Relaxed structures: GaAs/In0.375Al0.0625Ga0.5625As0.625P0.375 on GaAs(001)

Each layer is strained to the substrate's lattice, and an alloy is one quasirandom cell.

Bulk In0.375Al0.0625Ga0.5625As0.625P0.375, strained in its (001) plane (1 Al, 10 As, 9 Ga, 6 In and 6 P atoms), relaxed in r2SCAN+rVV10:
32
Lattice="7.9917 0 0 0 7.9917 0 0 0 11.6268" pbc="T T T"
In 7.986 4.027 0.736
Ga 7.98 7.947 0.738
Ga 4 4.094 0.805
Ga 4.009 7.914 0.793
P 6.023 7.871 2.078
P 5.918 4.123 2.18
As 1.969 7.97 2.181
As 2.067 4.005 2.292
In 6.004 1.97 3.531
Ga 1.993 1.955 3.618
Ga 6.046 6.03 3.568
Ga 1.945 6.023 3.654
As 4.012 6.086 4.945
P 7.978 5.995 5.01
As 3.915 1.895 5.061
As 0.088 2.006 5.125
Ga 0.027 7.91 6.441
In 3.963 4.029 6.512
Al 0.034 4.086 6.46
Ga 3.968 7.944 6.485
As 5.993 7.968 7.808
As 6.109 4.008 7.929
As 2 7.876 7.927
As 1.885 4.122 8.055
In 1.966 1.962 9.495
In 6.027 1.952 9.473
Ga 2 6.042 9.547
In 5.981 6.03 9.521
P 0.091 6.102 10.919
P 7.979 1.881 11.037
P 3.901 6.004 10.994
As 4.01 2.009 11.11

A superlattice of the two layers (1 Al, 39 As, 39 Ga, 8 In and 9 P atoms), relaxed in r2SCAN:
96
Lattice="7.9917 0 0 0 7.9917 0 0 0 34.3942" pbc="T T T"
Ga 3.992 4.02 0.701
Ga 7.99 4.056 0.651
Ga 7.989 7.936 0.658
Ga 3.993 7.973 0.738
As 1.983 4.025 2.101
As 6.004 4.007 2.096
As 1.976 7.966 2.114
As 6.01 7.983 2.111
Ga 1.983 2.002 3.498
Ga 6.005 2.002 3.51
Ga 1.992 5.992 3.55
Ga 5.997 5.992 3.531
As 0 2 4.939
As 3.992 1.999 4.917
As 3.999 5.994 4.948
As 7.986 5.992 4.956
Ga 3.996 0.007 6.355
Ga 7.99 0.003 6.36
Ga 3.996 3.99 6.355
Ga 7.99 3.993 6.36
As 1.997 0.002 7.774
As 5.993 0.003 7.778
As 1.996 3.994 7.771
As 5.995 3.993 7.774
Ga 1.994 2 9.19
Ga 5.997 2.001 9.194
Ga 1.995 5.991 9.188
Ga 5.997 5.991 9.193
As 0.002 1.999 10.617
As 3.994 2.007 10.596
As 0.003 5.992 10.622
As 3.993 5.984 10.6
Ga 0.003 0.004 12.041
Ga 3.995 0.002 11.99
Ga 0.004 3.991 12.045
Ga 3.994 3.992 12.031
As 2.029 0.011 13.433
As 5.966 0.003 13.423
As 2.008 3.984 13.468
As 5.986 3.99 13.454
Ga 2.027 6.008 14.846
Ga 5.97 6.006 14.846
Ga 2.035 1.981 14.897
Ga 5.963 1.982 14.864
As 7.979 1.91 16.231
As 0.005 6.071 16.195
As 3.997 5.992 16.309
As 4.018 2.003 16.369
In 7.972 4.006 17.742
Ga 7.961 7.969 17.702
Ga 4.03 4.029 17.788
Ga 4.035 7.963 17.766
P 6.028 7.902 19.076
As 1.97 7.979 19.136
P 5.92 4.095 19.197
As 2.079 3.996 19.265
Ga 6.042 6.033 20.549
Ga 1.992 1.952 20.604
In 6.011 1.967 20.57
Ga 1.954 6.027 20.623
As 4.011 6.089 21.936
P 7.984 5.995 21.991
As 3.903 1.892 22.067
As 0.104 2.005 22.137
Ga 0.03 7.904 23.44
In 3.961 4.032 23.515
Al 0.037 4.091 23.458
Ga 3.966 7.94 23.489
As 5.996 7.965 24.811
As 6.113 4.008 24.933
As 1.998 7.872 24.933
As 1.882 4.123 25.062
In 6.03 1.948 26.484
In 1.96 1.959 26.504
In 5.987 6.03 26.53
Ga 1.996 6.043 26.554
P 0.094 6.109 27.941
P 3.898 6.006 27.994
P 7.98 1.873 28.061
As 4.006 2.007 28.118
In 7.99 4.027 29.375
Ga 3.994 4.1 29.432
Ga 4.003 7.91 29.427
Ga 7.984 7.944 29.411
P 6.001 7.859 30.729
P 5.91 4.134 30.8
As 2.071 4.014 30.935
As 1.99 7.969 30.86
In 5.968 1.983 32.137
Ga 6.022 6.013 32.227
Ga 2.017 1.977 32.28
Ga 1.958 6.011 32.334
P 7.963 5.998 33.648
As 0.052 1.998 33.702
As 4.015 6.017 33.675
As 3.939 1.982 33.751
